Relaxed structures from a DFT study of an adlayer of CH2CHCH2 on Si-terminated PtSi(011) (axes b < a < c)

They can include metastable forms and reference structures, such as a clean host or a free molecule. Learned potentials proposed many of the starting structures, and made any amorphous part.

A slab (C39H65Pt48Si48), relaxed in rev-vdW-DF2 with the first 48 atoms held:
200
Lattice="13.2958 0 0 -5.9615 11.8844 0 0 0 27.5" pbc="T T F"
Si 6.135 1.099 6
Si 12.101 1.52 6
Si 1.321 4.07 6
Si 7.286 4.491 6
Si -3.494 7.041 6
Si 2.472 7.462 6
Si 4.988 10.012 6
Si -2.342 10.433 6
Pt 3.877 0.831 6.859
Pt 8.06 2.352 6.859
Pt -0.938 3.802 6.859
Pt 3.245 5.323 6.859
Pt 7.544 6.773 6.859
Pt -1.569 8.294 6.859
Pt 2.729 9.744 6.859
Pt 6.912 11.265 6.859
Pt 10.164 0.376 7.21
Pt 1.167 1.826 7.21
Pt 5.35 3.347 7.21
Pt 9.648 4.797 7.21
Pt 0.535 6.318 7.21
Pt 4.834 7.768 7.21
Pt -4.279 9.289 7.21
Pt 0.019 10.739 7.21
Si 7.906 0.108 8.069
Si 10.422 2.658 8.069
Si 3.091 3.079 8.069
Si 5.607 5.629 8.069
Si -1.723 6.051 8.069
Si 0.793 8.601 8.069
Si 6.758 9.022 8.069
Si -4.021 11.572 8.069
Si 4.608 0.151 9.099
Si 7.124 2.701 9.099
Si -0.206 3.122 9.099
Si 2.31 5.672 9.099
Si 8.275 6.093 9.099
Si -2.505 8.643 9.099
Si 3.461 9.065 9.099
Si 5.977 11.615 9.099
Pt 0.567 0.984 9.958
Pt 4.866 2.433 9.958
Pt 9.049 3.955 9.958
Pt 0.051 5.405 9.958
Pt 4.234 6.926 9.958
Pt 8.533 8.376 9.958
Pt -0.58 9.897 9.958
Pt 3.719 11.347 9.958
Pt 2.119 3.449 10.241
Pt -2.666 6.388 10.216
Pt 6.982 0.434 10.253
Pt 11.186 1.953 10.297
Pt 6.345 4.974 10.287
Pt 5.776 9.4 10.285
Pt -3.273 10.882 10.31
Pt 1.556 7.923 10.381
Si -0.702 7.61 11.046
Si 2.859 1.309 11.08
Si 8.937 1.639 11.063
Si 6.499 7.277 11.122
Si 7.784 10.547 11.077
Si -1.917 4.25 11.173
Si 4.064 4.646 11.157
Si 1.822 10.184 11.315
Si 5.522 1.598 12.189
Si 8.035 4.245 12.206
Si 9.125 7.641 12.201
Si -1.67 10.157 12.243
Si -0.583 1.329 12.285
Si 0.695 4.623 12.301
Si 3.108 7.121 12.305
Si 4.303 10.565 12.305
Pt 1.478 2.332 12.891
Pt 9.991 5.464 12.902
Pt 5.045 8.251 12.938
Pt 0.323 11.288 12.871
Pt 5.743 3.921 12.972
Pt -1.884 7.915 13.05
Pt 10.398 1.023 13.078
Pt 7.797 1.986 13.088
Pt -4.02 9.877 13.141
Pt 6.628 10.938 13.06
Pt 3.541 0.415 13.197
Pt 7.273 6.424 13.199
Pt 0.869 7.099 13.166
Pt 3.078 4.682 13.402
Pt -1.285 3.572 13.497
Pt 2.564 9.687 13.789
Si 1.272 0.128 14.141
Si 9.639 3.304 14.097
Si 0.131 9.241 14.1
Si 4.072 2.562 14.152
Si -1.165 5.895 14.239
Si 5.095 6.037 14.18
Si 7.971 8.376 14.603
Si 3.147 11.765 14.885
H 0.714 4.607 14.952
H 12.379 1.669 15.129
C 1.649 5.136 15.143
C 1.624 6.594 15.105
H 5.96 9.75 15.08
H 8.123 4.706 15.192
H 2.634 6.983 15.193
H 9.785 6.98 15.245
H 7.372 1.547 15.357
C -0.689 2.7 15.416
H 0.4 2.792 15.459
H 5.483 11.643 15.649
C 8.955 4.183 15.706
C 2.658 4.342 15.657
H 3.536 8.123 15.734
C 6.74 9.311 15.735
H 0.753 11.829 15.687
H 5.501 1.56 15.754
H -1.277 8.302 15.763
C 3.224 9.166 15.809
C 7.596 0.578 15.874
H 2.393 3.312 15.9
H 9.72 4.945 15.893
H 0.993 7.037 15.881
C 9.285 7.755 15.851
H -3.296 8.59 15.943
C -0.523 9.097 15.868
H 4.163 9.717 15.891
H -1.716 10.95 15.927
C 1.01 0.346 16.032
C 4.69 2.274 15.958
H 6.053 4.738 15.956
C 5.61 5.744 16.037
H 6.489 6.413 16.082
H 7.362 10.128 16.123
C 10.541 0.081 16.193
H 10.596 1.181 16.224
H 1.446 1.341 16.224
H 3.491 4.753 16.219
C -1.29 5.913 16.187
H -0.055 0.464 16.267
H 5.146 3.205 16.318
H -1.8 4.94 16.294
H -2.044 6.667 16.436
H 0.271 8.684 16.506
H 5.238 8.001 16.598
C -1.173 10.238 16.562
H -3.638 10.529 16.671
H 3.466 0.663 16.771
C -1.251 2.944 16.759
H 10.957 2.961 16.873
H 7.523 3.082 16.948
C 6.096 8.601 16.871
C 3.79 1.684 16.975
C 8.452 3.655 16.989
C 2.44 9.414 17.035
C -4.354 11.272 17.024
H 0.569 5.234 17.199
C 8.945 7.228 17.198
H 2.091 10.435 17.213
C 7.818 0.86 17.326
C -0.268 5.929 17.274
C 4.851 5.872 17.321
H 8.238 6.396 17.254
H 4.029 6.591 17.359
H 8.817 1.19 17.587
C 4.645 11.436 17.595
H 4.637 10.356 17.711
H 0.581 3.008 17.847
C -0.512 3.039 17.875
C -1.184 10.363 17.892
H 2.476 7.479 17.952
C 2.195 8.531 18.014
C 3.365 2.255 18.108
H 5.887 0.529 18.167
C 8.992 3.893 18.193
C 6.412 8.679 18.166
C 6.925 0.803 18.32
H 9.895 4.498 18.316
C -3.791 7.662 18.333
H -3.083 8.496 18.333
C -4.651 11.321 18.327
H 3.65 3.271 18.388
C 5.164 5.217 18.444
C -0.382 6.644 18.4
H -1.739 11.156 18.393
H 5.992 4.504 18.485
H 7.235 9.292 18.525
H -0.63 9.668 18.528
H -1.215 7.328 18.564
H 0.571 0.142 18.718
C 10.753 0.271 18.713
H 10.785 1.361 18.72
H 2.717 1.701 18.792
H -0.971 3.158 18.859
H 5.843 8.114 18.907
H 1.68 8.841 18.925
H -4.185 10.635 19.038
H 8.533 3.494 19.101
H 0.35 6.543 19.203
H 7.231 1.049 19.34
H 9.246 7.223 19.299
H 4.608 5.387 19.369
H 4.87 11.654 19.681

A slab (C42H70Pt48Si48), relaxed in rev-vdW-DF2 with the first 48 atoms held:
208
Lattice="13.2958 0 0 -5.9615 11.8844 0 0 0 27.5" pbc="T T F"
Si 6.135 1.099 6
Si 12.101 1.52 6
Si 1.321 4.07 6
Si 7.286 4.491 6
Si -3.494 7.041 6
Si 2.472 7.462 6
Si 4.988 10.012 6
Si -2.342 10.433 6
Pt 3.877 0.831 6.859
Pt 8.06 2.352 6.859
Pt -0.938 3.802 6.859
Pt 3.245 5.323 6.859
Pt 7.544 6.773 6.859
Pt -1.569 8.294 6.859
Pt 2.729 9.744 6.859
Pt 6.912 11.265 6.859
Pt 10.164 0.376 7.21
Pt 1.167 1.826 7.21
Pt 5.35 3.347 7.21
Pt 9.648 4.797 7.21
Pt 0.535 6.318 7.21
Pt 4.834 7.768 7.21
Pt -4.279 9.289 7.21
Pt 0.019 10.739 7.21
Si 7.906 0.108 8.069
Si 10.422 2.658 8.069
Si 3.091 3.079 8.069
Si 5.607 5.629 8.069
Si -1.723 6.051 8.069
Si 0.793 8.601 8.069
Si 6.758 9.022 8.069
Si -4.021 11.572 8.069
Si 4.608 0.151 9.099
Si 7.124 2.701 9.099
Si -0.206 3.122 9.099
Si 2.31 5.672 9.099
Si 8.275 6.093 9.099
Si -2.505 8.643 9.099
Si 3.461 9.065 9.099
Si 5.977 11.615 9.099
Pt 0.567 0.984 9.958
Pt 4.866 2.433 9.958
Pt 9.049 3.955 9.958
Pt 0.051 5.405 9.958
Pt 4.234 6.926 9.958
Pt 8.533 8.376 9.958
Pt -0.58 9.897 9.958
Pt 3.719 11.347 9.958
Pt 6.339 4.935 10.196
Pt -3.289 10.879 10.196
Pt 6.93 0.464 10.316
Pt 2.147 3.45 10.348
Pt -2.698 6.408 10.31
Pt 5.813 9.389 10.345
Pt 11.18 1.928 10.359
Pt 1.551 7.87 10.357
Si -1.92 4.257 11.026
Si 1.751 10.196 11.028
Si 2.854 1.295 11.114
Si 8.946 1.629 11.116
Si 4.123 4.626 11.145
Si 6.522 7.236 11.108
Si -0.684 7.576 11.111
Si 7.787 10.571 11.136
Si 5.42 1.712 12.225
Si 8.015 4.113 12.206
Si 9.082 7.664 12.226
Si -1.618 10.063 12.205
Si 0.82 4.638 12.311
Si 4.485 10.579 12.309
Si -0.342 1.205 12.36
Si 3.333 7.129 12.371
Pt 5.757 3.968 12.881
Pt -3.882 9.924 12.877
Pt 9.968 5.329 13.02
Pt 0.347 11.262 13.023
Pt 3.675 0.381 13.137
Pt -1.179 3.446 13.101
Pt 7.34 6.323 13.131
Pt 2.5 9.382 13.102
Pt 7.734 1.785 13.201
Pt 1.608 2.396 13.221
Pt -1.9 7.742 13.194
Pt 5.284 8.33 13.228
Pt 3.105 4.844 13.306
Pt 1.008 6.999 13.349
Pt 6.759 10.807 13.288
Pt 10.64 1.051 13.383
Si 9.6 3.134 14.094
Si -0.948 5.677 14.05
Si -0.025 9.075 14.094
Si 2.735 11.608 14.067
Si 1.466 0.067 14.184
Si 5.158 5.988 14.198
H 5.921 2.3 15.04
C 5.873 0.184 15.089
C 6.6 1.455 15.062
C 9.52 6.169 15.094
C -2.996 7.406 15.07
H -3.628 8.281 15.082
C 4.427 0.182 15.162
C 8.077 6.204 15.164
Si 6.384 9.36 15.247
H 12.119 0.075 15.27
Si 2.733 3.402 15.291
H 2.35 5.937 15.254
C 1.673 6.788 15.444
C 11.355 0.842 15.478
H 4.034 1.075 15.642
H -0.571 2.508 15.638
H 7.651 5.31 15.604
H 7.674 7.119 15.596
H 3.191 8.333 15.643
H -4.452 9.543 15.585
H -1.949 11.157 15.586
H 9.973 5.356 15.658
H 0.393 11.282 15.666
H 5.197 3.605 15.778
H 2.299 1.321 15.912
H 7.316 1.528 15.88
H -1.687 4.33 15.903
C -0.991 5.174 15.919
H -2.259 7.426 15.871
H 2.021 10.243 15.932
C 2.701 11.101 15.932
C 9.259 3.128 15.978
H 0.004 4.711 15.959
H 0.851 6.404 16.039
H 4.926 7.413 16.01
C -0.33 9.044 15.989
H 3.703 10.653 15.981
H 10.586 0.369 16.082
C 1.53 0.541 16.062
H 9.338 2.035 16.089
C 4.97 6.319 16.1
H -0.257 7.95 16.078
H 0.603 1.097 16.232
C 11.993 1.934 16.216
C 2.402 7.817 16.196
H 7.099 3.682 16.27
H 3.935 6.049 16.33
C 8.019 9.339 16.28
C 4.335 3.33 16.4
H -2.488 9.505 16.352
H 10.144 3.488 16.513
H 0.569 9.391 16.508
H 0.611 3.274 16.741
H 7.789 10.323 16.726
C 8.057 3.541 16.773
H 4.319 9.19 16.837
C -1.509 9.43 16.824
C 1.665 3.486 16.912
H 4.067 4.249 16.943
C 5.379 9.426 16.908
H 9.099 7.622 17.142
C 8.445 0.026 17.17
H 5.394 1.542 17.154
C -1.195 5.951 17.181
C 5.795 6.044 17.317
H 6.878 6.127 17.255
H -3.169 11.116 17.326
C -4.04 11.766 17.338
H 9.236 0.726 17.448
C 4.695 2.328 17.447
C 8.416 8.436 17.398
H 5.822 8.548 17.423
C 11.79 2.218 17.514
H 2.028 2.596 17.457
H 2.28 5.565 17.51
H -0.392 6.625 17.487
C 2.204 8.087 17.497
H 6.361 11.321 17.606
H 10.212 5.185 17.84
C 5.578 10.595 17.838
C 1.807 4.647 17.862
H 0.613 11.128 17.852
H -0.969 3.019 18.026
C -2.227 5.834 18.027
H 2.8 8.82 18.04
C 1.455 11.8 18.02
H 11.054 1.668 18.106
C 8.09 3.632 18.108
H 1.411 7.596 18.069
C -1.435 9.547 18.156
C 1.365 0.168 18.523
C 5.266 5.832 18.529
H 0.512 0.845 18.612
C 4.296 2.336 18.725
H 9.013 3.462 18.67
H 7.186 3.849 18.677
H 4.19 5.761 18.698
C 8.074 8.549 18.689
H -0.487 9.438 18.69
H -2.326 9.725 18.76
H 7.377 0.534 18.919
H -2.251 6.421 18.947
C 4.89 10.782 18.968
H 3.628 3.098 19.131
C 1.389 4.625 19.131
H 7.421 9.337 19.065
H 4.097 10.104 19.292
H 4.636 1.556 19.41
H 5.908 5.729 19.406
H 8.449 7.826 19.417
H -4.21 11.613 19.444
H 0.911 3.744 19.569
H 5.098 11.634 19.621
H 1.507 5.495 19.782

A slab (C42H70Pt48Si48), relaxed in rev-vdW-DF2 with the first 48 atoms held:
208
Lattice="13.2958 0 0 -5.9615 11.8844 0 0 0 27.5" pbc="T T F"
Si 6.135 1.099 6
Si 12.101 1.52 6
Si 1.321 4.07 6
Si 7.286 4.491 6
Si -3.494 7.041 6
Si 2.472 7.462 6
Si 4.988 10.012 6
Si -2.342 10.433 6
Pt 3.877 0.831 6.859
Pt 8.06 2.352 6.859
Pt -0.938 3.802 6.859
Pt 3.245 5.323 6.859
Pt 7.544 6.773 6.859
Pt -1.569 8.294 6.859
Pt 2.729 9.744 6.859
Pt 6.912 11.265 6.859
Pt 10.164 0.376 7.21
Pt 1.167 1.826 7.21
Pt 5.35 3.347 7.21
Pt 9.648 4.797 7.21
Pt 0.535 6.318 7.21
Pt 4.834 7.768 7.21
Pt -4.279 9.289 7.21
Pt 0.019 10.739 7.21
Si 7.906 0.108 8.069
Si 10.422 2.658 8.069
Si 3.091 3.079 8.069
Si 5.607 5.629 8.069
Si -1.723 6.051 8.069
Si 0.793 8.601 8.069
Si 6.758 9.022 8.069
Si -4.021 11.572 8.069
Si 4.608 0.151 9.099
Si 7.124 2.701 9.099
Si -0.206 3.122 9.099
Si 2.31 5.672 9.099
Si 8.275 6.093 9.099
Si -2.505 8.643 9.099
Si 3.461 9.065 9.099
Si 5.977 11.615 9.099
Pt 0.567 0.984 9.958
Pt 4.866 2.433 9.958
Pt 9.049 3.955 9.958
Pt 0.051 5.405 9.958
Pt 4.234 6.926 9.958
Pt 8.533 8.376 9.958
Pt -0.58 9.897 9.958
Pt 3.719 11.347 9.958
Pt 6.338 4.936 10.195
Pt -3.291 10.878 10.195
Pt 6.932 0.464 10.314
Pt 2.145 3.45 10.348
Pt -2.696 6.406 10.314
Pt 5.812 9.392 10.348
Pt 11.18 1.927 10.354
Pt 1.551 7.869 10.354
Si -1.917 4.253 11.025
Si 1.75 10.195 11.025
Si 2.851 1.295 11.108
Si 8.947 1.63 11.116
Si 4.118 4.629 11.143
Si 6.518 7.237 11.109
Si -0.682 7.573 11.116
Si 7.786 10.572 11.143
Si 5.415 1.71 12.219
Si 8.015 4.115 12.202
Si 9.082 7.652 12.219
Si -1.614 10.057 12.202
Si 0.825 4.626 12.317
Si 4.492 10.568 12.317
Si -0.334 1.187 12.377
Si 3.334 7.129 12.377
Pt 5.755 3.965 12.876
Pt -3.874 9.907 12.876
Pt 9.97 5.325 13.024
Pt 0.342 11.267 13.024
Pt 3.671 0.376 13.13
Pt -1.173 3.438 13.096
Pt 7.338 6.318 13.13
Pt 2.494 9.38 13.096
Pt 7.725 1.798 13.2
Pt 1.624 2.38 13.241
Pt -1.904 7.74 13.2
Pt 5.291 8.322 13.242
Pt 10.629 1.056 13.343
Pt 3.107 4.837 13.31
Pt 1.001 6.998 13.344
Pt 6.774 10.779 13.31
Si -0.953 5.67 14.048
Si 2.714 11.612 14.047
Si 9.597 3.135 14.1
Si -0.031 9.077 14.1
Si 1.485 0.037 14.193
Si 5.153 5.979 14.193
C 5.851 0.221 15.09
C 6.598 1.48 15.064
H 5.937 2.338 15.053
C 9.518 6.163 15.09
C -3.031 7.422 15.064
H -3.692 8.281 15.052
C 4.406 0.222 15.158
C 8.073 6.164 15.157
Si 2.789 3.375 15.282
H 2.291 5.91 15.272
Si 6.456 9.317 15.282
H 5.958 11.853 15.272
C 11.273 0.847 15.438
C 1.644 6.789 15.439
H 3.986 1.115 15.619
H -0.482 2.367 15.591
H 7.665 5.251 15.577
H 7.653 7.057 15.619
H 3.185 8.309 15.592
H -1.964 11.193 15.577
H 9.99 5.367 15.662
H 0.362 11.308 15.662
H 5.231 3.646 15.828
H -4.397 9.589 15.826
H 7.322 1.532 15.878
H -1.663 4.306 15.905
H 0.022 4.712 15.942
C -0.98 5.162 15.914
H -2.308 7.475 15.878
H 2.006 10.247 15.905
H 3.69 10.654 15.941
C 2.688 11.103 15.914
H 10.433 0.51 16.034
H 1.21 1.432 16.013
C 9.272 3.117 15.993
H 0.805 6.452 16.035
H 4.876 7.373 16.015
C -0.356 9.058 15.993
C 1.273 0.34 16.09
H 9.314 2.021 16.091
C 4.941 6.281 16.091
H -0.315 7.963 16.091
C 12.028 1.872 16.169
C 2.4 7.814 16.169
H 0.24 0.05 16.307
H 7.119 3.664 16.33
H 3.909 5.989 16.309
H -2.509 9.606 16.329
C 4.369 3.323 16.425
C 8.037 9.266 16.425
H 10.175 3.443 16.52
H 0.547 9.385 16.521
H 0.631 3.266 16.643
H 4.299 9.208 16.643
C 8.091 3.544 16.811
C -1.537 9.487 16.81
C 1.683 3.426 16.877
C 5.351 9.368 16.878
H 4.052 4.216 16.985
H 7.72 10.16 16.984
H 5.448 1.533 17.148
H 9.11 7.472 17.147
H 3.18 0.106 17.241
C -1.178 5.936 17.18
H 6.85 6.054 17.241
C 2.491 11.878 17.18
C 2.096 0.062 17.307
C 5.766 6.004 17.307
H 1.994 2.517 17.424
H 5.661 8.459 17.426
H 9.265 0.654 17.491
C 11.861 2.165 17.47
C 4.76 2.321 17.459
H 2.091 5.55 17.484
H -0.366 6.597 17.492
C 2.233 8.106 17.471
C 8.428 8.265 17.46
H 5.751 11.494 17.482
H 10.219 5.195 17.833
H 0.592 11.137 17.833
C 1.798 4.566 17.854
C 5.466 10.508 17.855
H -0.814 2.896 17.991
C -2.211 5.831 18.024
H 2.854 8.836 17.992
C 1.458 11.772 18.024
H 11.072 1.696 18.065
C 8.15 3.662 18.142
H 1.444 7.636 18.066
C -1.479 9.606 18.142
C 5.232 5.826 18.523
C -4.401 11.776 18.523
H 9.084 3.511 18.691
H 7.255 3.881 18.724
H 4.154 5.788 18.69
H -0.545 9.456 18.691
H -2.374 9.826 18.723
H -5.48 11.745 18.689
C 4.406 2.339 18.75
C 8.082 8.29 18.753
H 7.402 0.471 18.947
H -2.228 6.415 18.947
H 3.75 3.102 19.169
C 1.534 4.453 19.16
H 7.433 9.059 19.172
C 5.211 10.394 19.162
H 4.774 1.567 19.431
H 5.872 5.716 19.401
H 8.45 7.519 19.434
H -3.763 11.666 19.402
H 1.239 3.5 19.608
H 4.923 9.439 19.612
H 1.603 5.314 19.828
H 5.279 11.256 19.83

A slab (C42H70Pt48Si48), relaxed in rev-vdW-DF2 with the first 48 atoms held:
208
Lattice="13.2958 0 0 -5.9615 11.8844 0 0 0 27.5" pbc="T T F"
Si 6.135 1.099 6
Si 12.101 1.52 6
Si 1.321 4.07 6
Si 7.286 4.491 6
Si -3.494 7.041 6
Si 2.472 7.462 6
Si 4.988 10.012 6
Si -2.342 10.433 6
Pt 3.877 0.831 6.859
Pt 8.06 2.352 6.859
Pt -0.938 3.802 6.859
Pt 3.245 5.323 6.859
Pt 7.544 6.773 6.859
Pt -1.569 8.294 6.859
Pt 2.729 9.744 6.859
Pt 6.912 11.265 6.859
Pt 10.164 0.376 7.21
Pt 1.167 1.826 7.21
Pt 5.35 3.347 7.21
Pt 9.648 4.797 7.21
Pt 0.535 6.318 7.21
Pt 4.834 7.768 7.21
Pt -4.279 9.289 7.21
Pt 0.019 10.739 7.21
Si 7.906 0.108 8.069
Si 10.422 2.658 8.069
Si 3.091 3.079 8.069
Si 5.607 5.629 8.069
Si -1.723 6.051 8.069
Si 0.793 8.601 8.069
Si 6.758 9.022 8.069
Si -4.021 11.572 8.069
Si 4.608 0.151 9.099
Si 7.124 2.701 9.099
Si -0.206 3.122 9.099
Si 2.31 5.672 9.099
Si 8.275 6.093 9.099
Si -2.505 8.643 9.099
Si 3.461 9.065 9.099
Si 5.977 11.615 9.099
Pt 0.567 0.984 9.958
Pt 4.866 2.433 9.958
Pt 9.049 3.955 9.958
Pt 0.051 5.405 9.958
Pt 4.234 6.926 9.958
Pt 8.533 8.376 9.958
Pt -0.58 9.897 9.958
Pt 3.719 11.347 9.958
Pt 6.34 4.937 10.196
Pt -3.29 10.877 10.196
Pt 6.931 0.466 10.31
Pt 2.145 3.447 10.345
Pt -2.698 6.406 10.315
Pt 5.814 9.392 10.348
Pt 11.18 1.928 10.357
Pt 1.551 7.871 10.36
Si -1.917 4.253 11.028
Si 1.747 10.199 11.027
Si 2.855 1.294 11.108
Si 8.945 1.633 11.111
Si 4.12 4.628 11.136
Si 6.521 7.237 11.114
Si -0.683 7.571 11.115
Si 7.79 10.568 11.144
Si 5.416 1.722 12.226
Si 8.011 4.12 12.205
Si 9.087 7.654 12.225
Si -1.614 10.055 12.206
Si 0.818 4.637 12.309
Si 4.486 10.581 12.311
Si -0.334 1.188 12.371
Si 3.325 7.147 12.36
Pt 5.747 3.982 12.877
Pt -3.872 9.91 12.881
Pt 9.976 5.319 13.023
Pt 0.339 11.271 13.02
Pt 3.673 0.381 13.131
Pt -1.168 3.439 13.102
Pt 7.342 6.322 13.137
Pt 2.488 9.388 13.102
Pt 7.73 1.798 13.195
Pt 1.617 2.388 13.227
Pt -1.895 7.727 13.201
Pt 5.274 8.338 13.219
Pt 3.091 4.865 13.288
Pt 6.772 10.787 13.303
Pt 10.637 1.054 13.352
Pt 1.011 6.992 13.384
Si 9.605 3.132 14.094
Si -0.933 5.665 14.067
Si -0.029 9.076 14.094
Si 2.719 11.618 14.054
Si 1.491 0.045 14.196
Si 5.133 6.011 14.183
H -3.703 8.243 15.043
C 5.852 0.228 15.093
C 6.631 1.465 15.069
H 5.997 2.339 15.079
C 9.54 6.127 15.09
C -3.026 7.396 15.063
C 4.41 0.262 15.163
Si 2.716 3.419 15.247
C 8.095 6.129 15.163
H 2.496 6.02 15.269
Si 6.393 9.346 15.288
H 6.02 11.877 15.255
C 11.303 0.841 15.448
C 1.728 6.783 15.478
H 4.006 1.176 15.597
H -0.477 2.389 15.644
H 5.177 3.603 15.585
H 7.677 5.223 15.591
H 7.705 7.027 15.636
H 3.09 8.455 15.643
H -1.978 11.251 15.602
H 10.02 5.338 15.666
H 0.344 11.3 15.658
H -4.437 9.543 15.766
H 7.367 1.487 15.871
H -1.647 4.299 15.931
C -0.967 5.157 15.931
H 5.971 7.264 15.911
H -2.31 7.467 15.881
H 1.978 10.272 15.908
C 2.673 11.117 15.923
H 10.483 0.455 16.045
H 1.276 1.474 16.007
C 9.299 3.103 15.988
H 0.035 4.707 15.981
C -0.372 9.07 15.978
H 3.669 10.654 15.97
C 1.308 0.381 16.099
H 9.372 2.008 16.077
H 0.961 6.305 16.081
C 5.197 6.487 16.061
H -0.29 7.978 16.09
C 12.03 1.872 16.198
H 4.274 7.049 16.229
C 2.361 7.876 16.218
H 0.27 0.123 16.328
C 4.351 3.399 16.28
H 7.141 3.566 16.347
H -2.533 9.625 16.268
C 7.998 9.277 16.393
H 10.198 3.449 16.508
H 0.511 9.434 16.512
H 4.121 4.383 16.726
H 0.652 3.246 16.839
C 8.119 3.489 16.822
H 4.278 9.208 16.76
C -1.575 9.482 16.772
C 1.712 3.484 16.909
C 5.332 9.432 16.913
H 7.737 10.202 16.929
H 5.431 1.68 17.142
C 8.423 0.014 17.182
C -1.183 5.966 17.17
H 9.048 7.488 17.16
C 2.13 0.098 17.317
H 3.214 0.164 17.253
H 6.45 5.169 17.327
C 5.584 5.826 17.337
C 4.749 2.495 17.398
H 2.156 2.607 17.423
H -0.393 6.667 17.446
C 8.355 8.281 17.447
H 9.221 0.697 17.484
C 11.832 2.142 17.499
C 2.153 8.157 17.517
H 5.714 8.548 17.456
H 6.01 11.49 17.518
H 2.693 5.378 17.611
C 1.909 4.652 17.841
H 0.58 11.118 17.845
H 10.243 5.182 17.853
C 5.479 10.598 17.857
H -0.87 2.878 18.042
C -2.211 5.855 18.02
H 2.684 8.962 18.03
C 1.431 11.777 18.028
H 11.041 1.648 18.071
H 1.419 7.603 18.107
C -1.544 9.569 18.107
C 8.191 3.605 18.154
C 5.029 6.118 18.522
C -4.362 11.785 18.53
H 4.181 6.803 18.611
C 4.407 2.608 18.689
H 9.138 3.493 18.689
C 7.958 8.303 18.725
H -0.622 9.397 18.67
H -2.449 9.785 18.675
H -5.439 11.733 18.703
H 7.3 3.784 18.757
H 7.363 0.484 18.945
H -2.251 6.473 18.919
C 1.219 4.837 18.97
H 3.754 3.397 19.065
H 7.295 9.073 19.126
C 5.002 10.613 19.105
H 0.426 4.158 19.291
H 4.781 1.885 19.417
H 5.411 5.676 19.444
H 8.292 7.528 19.417
H -3.72 11.676 19.407
H 4.463 9.762 19.53
H 1.428 5.687 19.624
H 5.132 11.485 19.751
